Relaxed surfaces of VWO4 (Pbcn)

Miller indices refer to the conventional cell with roughly a = 4.6 Å, b = 12.0 Å, c = 4.9 Å. A slab's termination, or an adsorbate's site, needn't be the most stable one. Unless it was free, the lattice is the bulk crystal's, which may come from another functional.

A (131) slab (80 O, 20 V and 20 W atoms), relaxed in r2SCAN:
120
Lattice="6.6337 0 0 2.5576 15.1791 0 0 0 27.4255" pbc="T T F"
O 3.43 14.181 7.345
O 5.353 1.258 7.571
O 6.82 13.96 7.711
O 1.978 7.829 7.819
O 2.636 0.888 7.88
W 5.087 14.269 8.14
O 4.961 12.175 8.208
V 8.521 14.89 8.262
V 4.053 1.986 8.548
O 6.62 9.957 8.491
W 7.31 6.695 8.6
V 1.914 9.704 8.614
O 3.919 9.604 8.702
O 2.022 11.62 8.677
O 5.656 7.372 8.946
V 3.654 7.59 8.865
O 3.481 5.63 9.002
O 7.339 4.914 9.084
W 5.269 10.782 9.3
O 5.26 3.378 9.406
O 0.461 1.185 9.502
O 2.617 3.134 9.549
W 0.61 3.014 9.613
O 4.835 14.275 9.945
O 4.295 0.948 10.113
O 8.715 13.925 10.087
O 6.598 12.005 10.31
W 3.895 4.488 10.353
W 8.591 12.098 10.418
O 1.867 9.975 10.589
O 3.875 11.815 10.607
O 3.502 7.819 10.806
O 5.293 5.552 11.025
O 5.528 9.655 11.009
V 0.842 0.01 11.082
V 5.467 7.61 11.061
V 7.278 5.433 11.183
O 7.447 7.47 11.308
V 5.27 13.004 11.448
O 7.184 3.401 11.478
O 2.608 5.169 11.531
W 4.18 1.061 11.906
O 2.213 1.278 11.939
O 4.253 3.014 11.875
W 2.173 8.622 11.936
O 6.602 14.346 12.149
O 6.137 1.055 12.195
O 8.377 12.092 12.356
O 3.857 13.956 12.577
O 3.543 9.824 12.765
O 5.661 11.734 12.864
O 7.42 9.592 13.019
W 5.485 9.875 12.979
W 0.865 2.251 13.105
O 5.403 7.83 13.056
O 7.103 5.654 13.276
V 2.449 5.414 13.546
O 2.527 7.446 13.467
V 7.039 13.026 13.57
O 2.208 3.425 13.68
O 4.426 5.269 13.746
V 4.185 3.28 13.88
V 2.152 10.847 13.856
O 4.106 1.248 13.958
O 6.164 3.04 14.15
W 5.769 6.443 14.32
O 1.23 0.864 14.369
W 3.706 13.998 14.447
O 8.405 14.281 14.407
O 3.531 12.139 14.562
O 5.649 14.049 14.66
O 5.334 9.917 14.848
O 7.448 11.781 15.07
O 7.131 7.639 15.231
O 2.589 9.527 15.276
W 4.461 0.072 15.49
O 4.42 7.416 15.487
W 2.454 7.633 15.519
O 2.381 5.68 15.551
O 4.025 3.525 15.894
O 6.083 5.292 15.948
V 3.921 10.869 15.978
O 5.82 1.224 16.118
V 5.989 3.261 16.243
V 5.792 8.684 16.343
V 1.166 1.084 16.364
O 1.34 3.142 16.401
O 3.664 14.218 16.416
O 3.132 0.875 16.619
O 5.317 12.058 16.819
O 7.325 13.898 16.837
W 7.234 11.775 17.007
W 2.739 4.206 17.072
O 2.593 11.868 17.115
O 2.338 7.746 17.313
O 7.11 9.948 17.339
O 4.357 9.598 17.48
W 6.024 5.68 17.812
O 4.017 5.56 17.876
O 6.173 7.509 17.924
O 1.373 5.316 18.02
W 3.922 13.091 18.126
O 5.929 3.78 18.341
O 3.153 3.064 18.423
O 0.978 1.322 18.48
V 2.98 1.104 18.56
O 7.169 12.253 18.749
O 5.272 14.269 18.723
W 5.957 1.999 18.826
V 7.278 14.169 18.811
V 2.581 6.708 18.877
O 2.571 13.916 18.935
V 7.304 8.983 19.163
O 4.23 11.698 19.217
W 4.105 9.604 19.285
O 3.998 7.806 19.546
O 4.656 0.865 19.607
O 2.371 9.913 19.715
O 1.28 7.436 19.854
O 5.761 9.692 20.08

A (031) slab (64 O, 16 V and 16 W atoms, net moment 0.5 μB), relaxed in r2SCAN:
96
Lattice="4.5082 0 0 0 18.577 0 0 0 27.6922" pbc="T T F"
O 3.173 1.086 7.426
O 3.335 3.759 7.94
V 4.472 18.159 8.048
O 3.623 6.615 8.114
O 2.634 9.462 8.241
O 1.29 16.691 8.579
W 2.405 2.154 8.68
W 4.321 5.106 8.788
O 3.557 12.292 8.926
O 1.094 0.836 9.023
V 2.39 7.861 9.05
O 1.108 3.488 9.249
O 3.466 14.948 9.405
V 2.358 10.733 9.484
O 1.284 6.232 9.708
O 3.476 17.737 9.679
W 2.262 16.318 10.037
O 3.429 1.959 10.128
O 1.08 9.16 10.137
W 4.365 13.398 10.088
O 1.198 12.053 10.396
O 3.499 4.876 10.471
O 1.231 14.729 10.706
V 0.082 0.397 10.795
O 3.297 7.632 10.803
V 0.112 3.31 11.079
O 3.352 10.4 11.094
O 1.164 17.361 11.262
W 2.225 6.064 11.495
W 0 8.972 11.611
O 3.389 13.206 11.569
O 1.174 1.76 11.747
O 3.355 16.116 11.878
O 1.169 4.612 12.046
V 2.197 11.678 12.172
O 1.021 7.374 12.268
O 3.447 0.268 12.444
V 2.217 14.558 12.56
O 3.421 3.002 12.698
O 1.142 10.065 12.744
O 3.375 5.875 12.989
W 4.501 17.227 12.952
O 1.104 12.999 13.184
W 2.277 1.601 13.261
O 3.408 8.752 13.334
O 1.141 15.822 13.551
V 0.009 4.334 13.683
O 1.212 -0.001 13.806
O 3.297 11.474 13.886
V 4.5 7.139 14.009
O 3.368 14.229 14.141
O 1.1 2.721 14.359
W 2.231 9.872 14.431
O 3.405 17.051 14.508
O 1.133 5.598 14.703
W 0.007 12.823 14.74
O 3.366 1.408 14.948
O 1.087 8.471 14.994
V 2.291 15.492 15.132
O 1.061 11.205 15.248
O 3.488 4.099 15.424
V 2.311 18.373 15.52
O 3.339 6.861 15.647
O 1.153 13.934 15.814
O 3.334 9.713 15.946
W 0 2.501 16.081
O 1.12 16.844 16.123
W 2.283 5.409 16.197
O 3.344 12.69 16.43
O 1.156 1.073 16.598
V 4.396 8.163 16.613
O 1.211 3.841 16.889
V 4.426 11.076 16.897
O 3.277 15.322 16.986
O 1.009 6.598 17.221
O 3.311 17.998 17.296
O 3.428 2.313 17.555
O 1.08 9.514 17.564
W 0.144 16.652 17.604
W 2.246 13.732 17.655
O 3.224 5.241 17.984
O 1.032 12.313 18.013
V 2.15 0.74 18.209
O 1.042 15.102 18.287
O 3.4 7.985 18.444
V 2.118 3.612 18.642
O 3.414 10.637 18.669
O 0.951 17.758 18.766
W 0.187 6.367 18.904
W 2.103 9.319 19.013
O 3.218 13.359 19.114
O 1.874 2.011 19.451
O 0.885 4.858 19.579
V 0.036 11.892 19.644
O 1.174 7.714 19.752
O 1.335 10.387 20.266

A (112) slab (80 O, 20 V and 20 W atoms, net moment 4.9 μB), relaxed in r2SCAN:
120
Lattice="10.2459 0 0 3.9673 11.6855 0 0 0 26.5192" pbc="T T F"
O 5.467 4.142 7.474
O 6.735 10.088 7.696
O 6.107 7.369 7.832
O 8.856 7.614 8.038
W 7.338 8.521 8.394
O 11.185 8.903 8.373
W 5.627 2.909 8.768
V 5.424 5.733 8.779
O 11.239 11.633 8.823
O 7.482 2.729 8.897
O 8.868 10.174 8.878
V 7.403 11.55 8.871
O 2.111 1.343 9.037
V 10.508 7.284 9.142
O 13.945 11.636 9.146
O 4.774 1.31 9.22
V 8.73 1.142 9.269
W 10.564 10.143 9.561
O 9.927 2.706 9.677
O 1.961 4.042 9.728
O 7.164 5.537 9.688
W 8.612 4.305 9.82
O 10.002 5.51 9.842
O 4.751 4.096 9.924
O 12.283 6.999 9.998
O 4.73 7.017 10.167
O 7.068 8.484 10.209
W 1.514 2.395 10.325
O 12.496 9.714 10.443
W 3.346 8.186 10.672
O 10.05 8.42 10.692
O 7.17 11.176 10.782
O 4.789 9.598 11.005
V 13.804 11.215 10.98
O 8.37 0.91 11.128
V 11.688 5.35 11.071
V 6.517 6.755 11.217
O 9.983 11.065 11.199
V 4.618 0.863 11.263
O 3.26 2.392 11.335
O 0.865 0.982 11.521
O 8.186 3.645 11.555
O 5.907 2.346 11.768
W 6.523 9.757 11.838
W 4.517 3.834 11.944
O 3.175 5.152 11.986
O 11.141 3.654 12.075
O 8.324 6.608 12.071
O 5.907 5.084 12.173
O 11.035 6.554 12.489
O 3.137 7.993 12.496
O 8.273 9.317 12.515
W 7.693 1.923 12.557
W 9.664 7.879 12.579
O 5.993 7.993 12.765
O 13.487 10.787 12.95
V 7.738 4.959 13.035
O 11.065 9.237 13.12
V 9.66 10.72 13.093
O 4.329 0.521 13.226
O 5.917 10.772 13.293
V 0.586 0.573 13.427
O 9.427 2.056 13.4
V 2.508 6.334 13.484
O 7.005 0.506 13.569
O 4.253 3.3 13.754
W 10.827 3.415 13.94
O 1.973 1.976 14.004
O 7.109 3.3 14.024
O 9.457 4.739 14.03
W 12.799 9.37 13.962
O 4.339 6.209 14.346
O 1.922 4.685 14.448
O 9.351 7.639 14.444
O 7.07 6.141 14.533
W 5.729 7.459 14.576
W 3.723 1.536 14.681
O 4.339 8.947 14.752
O 12.306 7.648 14.964
O 9.381 10.312 14.998
O 6.986 8.901 15.184
O 0.263 0.229 15.32
V 3.729 4.538 15.302
V 5.628 10.43 15.256
V 8.804 5.943 15.448
O 12.122 10.383 15.391
V 6.688 0.078 15.54
O 5.457 1.695 15.514
O 3.076 0.117 15.737
O 10.442 2.873 15.827
W 6.9 3.107 15.847
O 7.996 1.579 16.076
W 8.732 8.898 16.194
O 3.178 2.809 16.31
O 5.516 4.276 16.352
O 8.209 4.294 16.521
O 5.495 7.197 16.595
O 10.49 5.783 16.677
W 11.88 6.988 16.699
O 3.082 5.756 16.831
O 8.285 7.251 16.792
O 10.565 8.587 16.842
W 9.928 1.15 16.958
V 11.762 10.151 17.25
O 5.472 9.983 17.299
V 9.984 4.009 17.377
O 10.514 11.343 17.374
O 8.135 9.95 17.482
O 1.378 1.119 17.641
O 13.01 8.564 17.623
V 6.811 11.429 17.648
V 4.822 5.56 17.74
O 13.22 11.346 17.697
W 4.619 8.384 17.752
O 9.307 2.39 18.146
W 2.908 2.772 18.125
O 1.39 3.679 18.481
O 4.139 3.924 18.687
O 3.511 1.206 18.823
O 4.779 7.152 19.045

A (112) slab (80 O, 20 V and 20 W atoms, net moment 5.3 μB), relaxed in r2SCAN:
120
Lattice="10.2459 0 0 3.9673 11.6855 0 0 0 26.9819" pbc="T T F"
O 3.839 9.678 7.616
O 1.747 3.531 7.657
O 0.903 0.503 8.049
O 3.66 0.477 8.259
V 2.413 1.772 8.392
V 4.089 7.857 8.399
O 6.092 4.353 8.758
O 3.784 5.884 8.786
O 11.311 5.95 8.834
O 3.822 3.103 8.911
W 2.329 4.701 8.899
O 5.995 7.57 8.914
W 4.488 10.696 8.952
O 8.804 7.424 9.35
O 6.164 10.215 9.534
O 11.047 8.872 9.63
W 7.442 8.483 9.678
W 5.396 3.108 9.89
V 3.601 0.018 10.002
V 5.52 5.812 10.037
O 3.72 8.922 9.981
O 11.168 11.62 9.96
O 8.723 10.07 10.082
V 10.548 7.093 10.216
O 2.177 1.42 10.291
O 7.355 2.841 10.339
O 13.812 11.534 10.332
V 8.526 1.297 10.58
O 4.963 1.385 10.599
O 2.049 4.131 10.638
W 10.586 10.178 10.787
O 9.937 2.72 10.972
O 7.222 5.563 11.054
O 4.896 4.205 11.228
W 8.538 4.187 11.233
O 9.925 5.408 11.161
O 12.3 6.969 11.277
O 4.765 6.985 11.542
O 7.068 8.482 11.538
W 3.355 8.23 11.721
W 1.467 2.449 11.756
O 12.251 9.791 11.787
O 9.936 8.256 11.86
O 7.208 11.234 12.056
V 11.689 5.249 12.254
O 4.784 9.652 12.284
O 9.891 11.049 12.428
V 13.663 11.147 12.366
O 8.28 0.95 12.452
V 6.51 6.747 12.471
V 4.656 0.925 12.618
O 3.325 2.521 12.593
O 0.814 0.9 12.726
O 8.249 3.72 12.98
W 6.549 9.817 13.009
O 5.948 2.41 13.17
O 11.156 3.571 13.35
O 3.184 5.143 13.261
W 4.53 3.857 13.378
O 8.297 6.567 13.446
O 5.916 5.119 13.536
W 9.683 7.828 13.604
O 3.057 8.115 13.632
O 11.029 6.542 13.721
O 8.266 9.275 13.812
W 7.664 1.869 13.973
O 5.964 7.965 14.002
O 13.399 10.785 14.256
O 10.888 9.164 14.389
V 9.558 10.761 14.364
V 7.703 4.939 14.511
O 5.933 10.736 14.53
V 0.551 0.539 14.616
O 4.322 0.637 14.554
O 9.429 2.033 14.698
V 2.525 6.436 14.728
O 7.005 0.452 14.926
O 4.277 3.429 15.122
O 1.962 1.895 15.195
W 12.746 9.236 15.226
W 10.858 3.455 15.261
O 7.145 3.203 15.444
O 9.448 4.7 15.44
O 1.914 4.716 15.705
W 5.675 7.499 15.749
O 4.288 6.278 15.821
O 9.317 7.48 15.754
O 6.991 6.122 15.928
O 4.276 8.965 16.01
W 3.627 1.508 16.194
O 12.164 7.554 16.344
O 9.25 10.301 16.383
V 5.687 10.388 16.402
O 0.401 0.152 16.65
O 6.858 8.844 16.643
O 12.036 10.265 16.691
V 3.665 4.593 16.766
O 5.49 1.615 16.9
V 8.693 5.873 16.945
O 3.045 0.066 17.022
O 10.493 2.764 17.001
V 10.612 11.667 16.98
W 8.817 8.578 17.092
W 6.771 3.203 17.303
O 8.049 1.471 17.448
O 3.166 2.813 17.352
O 5.41 4.261 17.632
W 9.725 0.989 18.03
O 8.218 4.116 18.068
O 2.902 5.736 18.148
W 11.884 6.984 18.083
O 10.391 8.582 18.07
O 10.429 5.801 18.196
O 8.121 7.332 18.224
V 10.124 3.828 18.583
V 11.8 9.913 18.59
O 10.553 11.209 18.723
O 13.31 11.183 18.933
O 12.466 8.154 19.325
O 10.374 2.008 19.366

A (101) slab (64 O, 16 V and 16 W atoms, net moment 0.5 μB), relaxed in r2SCAN:
96
Lattice="6.6337 0 0 0 11.4876 0 0 0 29.0918" pbc="T T F"
O 5.364 10.813 7.192
O 5.433 8.028 7.438
O 3.34 6.637 8.346
O 3.337 9.334 8.439
W 5.345 9.588 8.366
O 0.749 9.271 8.579
V 5.328 6.57 8.671
O 0.691 6.564 8.922
W 2.102 7.784 8.912
O 0.947 0.784 8.975
V 2.016 10.698 9.001
O 0.804 3.559 9.175
O 5.204 4.927 9.855
O 5.303 10.713 9.993
O 5.332 2.208 10.128
O 5.31 7.897 10.134
W 0.628 2.068 10.186
O 2.751 2.269 10.357
V 0.666 5.06 10.394
V 4.043 0.724 10.464
W 3.997 3.74 10.616
O 2.619 5.019 10.736
O 2.479 7.94 10.686
O 2.615 10.777 10.729
O 0.517 0.837 11.706
O 0.597 3.513 11.741
O 0.417 6.52 11.764
O 0.468 9.25 11.834
V 5.777 10.774 11.915
W 5.678 7.802 11.96
V 2.371 6.489 12.132
O 4.364 9.283 12.217
W 2.413 9.456 12.164
O 4.41 0.732 12.367
O 4.363 3.556 12.401
O 4.378 6.5 12.377
O 2.253 4.995 13.449
O 2.333 2.247 13.494
O 2.351 8.003 13.525
O 2.232 10.75 13.484
V 0.935 0.782 13.632
W 0.902 3.683 13.637
W 4.229 1.965 13.834
V 4.216 5.041 13.802
O 6.149 2.224 13.879
O 6.194 10.775 13.929
O 6.196 4.987 13.968
O 6.037 8.021 13.956
O 4.167 3.466 15.136
O 4.008 6.501 15.123
O 4.009 0.713 15.162
O 4.055 9.264 15.212
V 5.988 6.447 15.29
W 5.975 9.523 15.257
W 2.668 7.805 15.454
V 2.635 10.706 15.46
O 1.337 0.738 15.608
O 1.219 3.485 15.566
O 1.317 6.493 15.643
O 1.237 9.24 15.597
O 5.825 4.988 16.715
O 5.84 7.932 16.691
O 5.794 10.756 16.725
W 1.157 2.032 16.927
O 5.84 2.205 16.875
V 1.199 4.999 16.96
W 4.526 3.686 17.131
V 4.427 0.714 17.177
O 3.102 2.238 17.258
O 3.153 4.967 17.328
O 2.973 7.974 17.351
O 3.053 10.651 17.386
O 0.954 0.711 18.362
O 1.091 3.547 18.406
O 0.951 6.468 18.356
W 6.207 7.747 18.476
V 6.161 10.763 18.628
V 2.904 6.428 18.697
O 0.819 9.219 18.735
W 2.941 9.42 18.906
O 4.894 3.59 18.958
O 4.871 9.28 18.963
O 4.901 0.774 19.098
O 4.999 6.561 19.236
O 2.765 7.929 19.916
V 1.554 0.79 20.091
O 2.623 10.703 20.117
W 1.468 3.703 20.18
O 2.879 4.923 20.17
V 4.876 4.918 20.42
O 2.821 2.216 20.512
W 4.859 1.899 20.726
O 0.233 2.154 20.652
O 0.23 4.851 20.746
O 4.77 3.46 21.654
O 4.839 0.675 21.9

A (051) slab (80 O, 20 V and 20 W atoms), relaxed in r2SCAN:
120
Lattice="4.5082 0 0 0 26.9075 0 0 0 26.3419" pbc="T T F"
O 3.843 24.727 7.455
O 2.854 0.986 7.581
O 3.15 21.892 7.97
V 3.895 26.289 8.193
O 2.621 13.459 8.384
O 3.533 19.08 8.373
O 1.145 3.263 8.536
O 3.587 16.368 8.462
V 4.453 23.339 8.606
O 3.673 10.71 8.877
W 2.519 20.552 8.946
W 2.004 1.789 8.953
O 0.821 0.39 9.13
O 3.328 7.908 9.278
V 2.411 14.96 9.336
O 3.28 5.203 9.396
W 4.417 17.654 9.417
O 1.261 24.512 9.41
V 2.424 12.088 9.546
O 1.245 19.043 9.72
O 1.01 21.781 9.66
O 3.508 2.12 9.922
W 4.331 9.362 9.861
O 1.216 16.382 9.978
O 3.254 26.24 10.05
V 0.001 3.778 10.321
W 2.448 6.468 10.339
O 1.115 13.58 10.359
O 3.546 23.442 10.416
O 1.314 10.66 10.524
O 1.108 7.886 10.636
O 3.306 20.661 10.662
O 3.409 17.768 10.887
W 2.239 24.863 10.863
V 4.469 0.65 10.962
O 1.163 5.23 10.968
O 3.381 14.967 10.997
O 1.232 2.235 11.147
O 3.322 12.243 11.313
W 0.104 22.047 11.386
O 3.521 9.479 11.561
V 2.18 19.258 11.564
O 1.098 26.13 11.745
O 3.456 6.59 11.809
W 0.041 13.709 11.837
V 2.211 16.393 11.793
O 1.297 23.463 11.945
O 3.441 3.75 12.012
O 1.151 20.73 12.241
W 2.229 10.857 12.304
V 0.152 8.076 12.475
O 1.109 17.855 12.529
O 3.362 0.937 12.58
O 3.355 25.098 12.639
V 0.11 5.173 12.685
O 1.034 12.296 12.812
O 1.158 14.995 12.769
W 2.279 2.473 12.881
O 3.466 22.19 12.887
O 1.164 9.556 13.149
O 3.419 19.301 13.19
O 1.212 6.667 13.453
O 3.289 16.561 13.527
W 0.025 26.383 13.459
O 3.412 13.862 13.57
O 1.101 3.759 13.701
V 2.364 23.684 13.655
O 1.107 1.013 13.76
O 3.363 11.002 13.81
V 2.406 20.781 13.864
W 4.483 18 14.035
O 3.405 8.127 14.098
O 1.187 25.107 14.328
O 3.551 5.394 14.395
V 4.465 12.464 14.546
W 2.295 15.148 14.502
O 1.202 22.266 14.531
O 3.352 2.727 14.595
V 4.434 9.599 14.775
O 1.267 19.378 14.778
W 2.358 6.81 14.954
O 1.068 16.614 15.025
O 3.486 26.622 15.193
O 1.127 13.89 15.342
V 2.215 1.299 15.378
O 3.417 23.627 15.372
W 4.493 3.994 15.477
O 1.154 11.089 15.452
O 1.052 8.196 15.678
O 3.362 20.971 15.705
O 3.567 18.197 15.815
O 1.292 5.415 15.923
O 3.37 15.276 15.98
W 0.194 22.389 16.001
V 2.255 25.079 16.019
O 1 2.617 16.29
O 3.471 12.475 16.361
O 1.254 26.737 16.418
W 2.077 19.495 16.479
O 3.499 9.813 16.619
O 3.263 7.076 16.679
V 0.169 16.768 16.793
O 3.516 4.346 16.931
W 2.162 11.203 16.922
O 1.026 23.654 16.943
V 0.157 13.897 17.003
O 1.074 20.95 17.062
O 3.075 1.559 17.21
W 4.258 0.161 17.387
W 0.264 8.305 17.394
O 1.419 18.147 17.462
V 2.198 5.518 17.734
O 3.399 25.594 17.804
O 1.333 12.488 17.878
O 1.279 9.777 17.966
O 0.368 15.397 17.955
V 1.64 2.568 18.147
O 0.896 6.965 18.37
O 0.6 0.963 18.76
O 1.589 4.13 18.885

A (101) slab (64 O, 16 V and 16 W atoms, net moment 2.3 μB), relaxed in r2SCAN:
96
Lattice="6.6337 0 0 0 11.4876 0 0 0 29.0918" pbc="T T F"
O 5.464 8.184 7.324
O 3.373 6.58 8.272
O 3.495 0.492 8.411
V 5.364 6.534 8.584
O 3.38 9.226 8.565
O 0.906 9.277 8.651
W 5.534 9.224 8.786
V 2.251 10.834 8.82
O 0.739 6.581 8.885
O 0.866 0.73 9.003
W 2.205 7.724 8.956
O 0.791 3.546 9.176
O 5.198 4.914 9.814
O 5.315 10.722 9.953
O 5.333 2.207 10.149
O 5.374 7.888 10.119
V 3.987 0.686 10.228
W 0.614 2.043 10.179
O 2.703 2.301 10.417
V 0.669 5.039 10.41
W 3.992 3.727 10.6
O 2.615 5.013 10.734
O 2.538 7.85 10.732
O 2.618 10.753 10.691
O 0.519 0.831 11.712
O 0.579 3.51 11.758
O 0.414 6.479 11.751
O 0.514 9.238 11.837
V 5.807 10.778 11.934
W 5.73 7.793 12.123
W 2.434 9.513 12.139
V 2.392 6.447 12.177
O 4.374 9.265 12.187
O 4.41 0.752 12.302
O 4.358 3.558 12.394
O 4.381 6.489 12.392
O 2.333 2.244 13.494
O 2.243 4.976 13.469
O 2.38 8.035 13.491
O 2.235 10.761 13.478
V 0.903 0.816 13.631
W 4.209 1.898 13.744
W 0.878 3.648 13.652
V 4.198 5.051 13.787
O 6.095 2.226 13.893
O 6.176 4.982 13.985
O 6.074 8.013 13.994
O 6.184 10.785 13.957
O 4.02 0.702 15.135
O 4.129 3.475 15.098
O 4.027 6.506 15.107
O 4.109 9.262 15.199
V 6.005 6.437 15.305
W 5.995 9.589 15.348
W 2.692 7.84 15.44
V 2.667 10.671 15.461
O 1.335 0.726 15.614
O 1.189 3.452 15.6
O 1.327 6.512 15.623
O 1.237 9.243 15.598
O 5.823 4.999 16.7
O 5.846 7.929 16.697
O 5.794 10.735 16.79
O 5.83 2.222 16.905
V 1.178 5.041 16.915
W 1.136 1.975 16.953
W 4.473 3.694 16.969
V 4.396 0.709 17.158
O 3.056 2.25 17.255
O 3.156 5.009 17.341
O 2.991 7.978 17.334
O 3.051 10.656 17.38
O 0.952 0.735 18.401
O 1.032 3.637 18.36
O 0.955 6.474 18.357
W 6.211 7.76 18.492
V 2.901 6.449 18.682
O 0.867 9.187 18.674
O 4.871 9.28 18.942
W 2.956 9.444 18.912
V 6.217 10.801 18.864
O 4.829 3.6 18.973
O 4.889 0.765 19.139
O 5.005 6.573 19.277
O 2.779 7.942 19.916
W 1.365 3.763 20.136
O 2.704 10.758 20.089
O 2.831 4.907 20.207
V 1.319 0.653 20.271
W 4.67 2.263 20.306
O 2.664 2.211 20.44
O 0.19 2.261 20.527
V 4.84 4.954 20.507
O 0.075 10.995 20.68
O 0.196 4.908 20.819
O 4.739 3.303 21.767

A (110) slab (48 O, 12 V and 12 W atoms, net moment 1.3 μB), relaxed in r2SCAN:
72
Lattice="4.8664 0 0 0 12.3406 0 0 0 26.7569" pbc="T T F"
O 4.024 9.609 6.87
O 3.355 3.409 6.993
O 0.105 0.725 7.786
O 2.122 7.36 7.782
O 2.647 0.164 8.048
O 4.454 6.464 7.959
W 3.628 1.958 8.097
W 3.617 8.315 8.055
V 3.951 11.172 8.163
V 3.504 4.849 8.285
O 2.087 2.278 9.12
O 4.573 3.438 9.129
O 2.735 9.675 9.125
O 0.251 8.488 9.177
V 1.068 6.651 9.323
V 1.286 0.464 9.447
O 1.987 4.899 9.531
O 0.413 11.055 9.585
W 1.198 3.381 10.518
W 1.244 9.546 10.524
O 2.707 0.284 10.723
O 4.559 6.401 10.655
O 2.159 7.764 10.82
O 0.277 1.626 10.917
O 2.767 2.859 11.599
O 4.526 8.998 11.61
W 3.65 1.035 12.035
O 0.437 4.224 12.011
W 3.65 7.185 11.975
O 1.993 10.383 12
O 2.818 5.617 12.575
O 4.477 11.788 12.587
V 3.683 3.859 13.109
V 3.627 10.016 13.104
O 0.29 6.966 13.23
O 2.15 0.823 13.294
O 4.577 2.081 13.527
O 2.716 8.223 13.463
V 1.184 5.187 13.648
V 1.239 11.372 13.653
O 2.049 3.429 14.182
O 0.389 9.6 14.17
O 4.429 4.823 14.746
W 1.216 8.011 14.722
W 1.216 1.861 14.782
O 2.874 11.005 14.757
O 0.341 0.048 15.147
O 2.1 6.187 15.158
O 4.59 7.42 15.84
O 2.707 1.282 15.936
O 2.159 8.763 16.034
O 0.308 2.646 16.102
W 3.669 5.666 16.239
W 3.622 11.841 16.233
O 2.88 4.148 17.226
O 4.454 10.333 17.172
V 3.58 8.583 17.31
V 3.798 2.395 17.434
O 4.615 0.559 17.58
O 0.293 5.608 17.628
O 2.779 6.769 17.637
O 2.131 11.712 17.632
V 1.362 4.197 18.471
V 0.916 10.215 18.594
W 1.25 0.732 18.702
W 1.238 7.089 18.659
O 2.22 8.883 18.709
O 0.412 2.583 18.798
O 2.745 1.687 18.975
O 4.761 8.322 18.971
O 1.511 5.638 19.764
O 0.842 11.778 19.886

A (121) slab (64 O, 16 V and 16 W atoms, net moment 1.5 μB), relaxed in r2SCAN with the first 38 atoms held:
96
Lattice="6.6337 0 0 -0.5062 13.2558 0 0 0 26.9175" pbc="T T F"
V 0.892 0.222 11.229
O 0.792 9.988 11.333
W 5.488 10.254 11.281
O 4.281 3.316 11.409
O 2.271 1.618 11.829
O 5.417 8.289 11.752
W 4.209 1.352 11.88
V 2.171 11.384 11.932
O 6.147 1.441 12.136
O 2.496 8.025 12.212
O 0.448 6.182 12.418
O 3.516 12.812 12.414
W 0.892 2.801 12.714
V 2.424 6.025 12.662
O 4.401 5.892 12.921
O 0.826 12.518 12.925
O 2.233 4.063 13.106
O 5.301 10.693 13.102
W 5.741 7.154 13.313
V 4.209 3.931 13.365
O 6.186 3.773 13.609
O 2.611 10.399 13.613
O 4.138 1.931 13.815
O 0.486 8.515 13.892
W 2.424 8.604 14.147
V 3.956 11.827 14.096
O 4.362 8.338 14.199
O 1.217 1.666 14.275
O 2.353 6.639 14.618
W 0.639 12.957 14.746
O 5.335 13.223 14.695
V 5.741 9.734 14.798
O 2.577 13.046 15.002
O 6.066 6.374 15.078
O 4.018 4.532 15.284
O 0.452 11.162 15.28
V 5.994 4.374 15.529
W 4.462 1.151 15.58
O 0.421 11.662 7.652
O 5.551 0.428 7.79
O 2.79 0.406 7.898
O 3.685 11.374 7.962
V 4.285 1.514 8.365
W 2.02 11.941 8.444
V 5.379 12.036 8.529
O 0.879 4.85 8.591
O 2.849 3.164 8.914
O 5.357 3.16 8.858
O 1.871 9.941 8.993
W 0.697 3.092 9.125
O 5.537 9.619 9.509
O 0.765 1.338 9.617
O 3.536 7.852 9.654
V 5.445 7.714 9.819
W 3.987 4.321 9.891
O 5.258 5.702 9.908
O 0.814 7.559 9.947
O 4.292 0.995 10.126
O 1.779 12.326 10.218
W 2.174 8.787 10.332
V 0.691 5.615 10.434
O 5.685 12.014 10.526
O 2.643 5.372 10.702
O 0.554 3.641 10.947
O 3.522 10.198 11.083
O 1.327 4.293 15.808
O 4.377 10.941 15.795
O 5.823 2.393 15.924
O 2.243 9.078 15.97
V 1.189 2.325 16.173
W 2.724 5.459 16.31
O 6.173 8.756 16.44
O 3.14 2.127 16.535
O 1.026 0.376 16.685
O 4.059 6.888 16.937
W 6.044 6.937 16.885
O 1.358 6.67 17.104
V 0.908 10.074 17.101
O 4.795 0.049 17.179
V 2.665 8.172 17.595
O 5.928 5.13 17.734
W 4.297 11.236 17.732
O 2.168 11.548 17.686
O 3.094 4.59 17.855
O 6.2 11.335 17.865
O 3.987 9.529 18.106
O 1.045 2.799 18.252
W 0.937 12.912 18.347
V 3.115 2.725 18.421
O 1.266 9.021 18.487
W 6.059 3.534 18.597
O 2.817 0.782 18.978
V 4.817 0.588 19.109
O 0.138 0.266 19.42
O 4.091 11.975 19.393
O 4.769 2.614 19.584
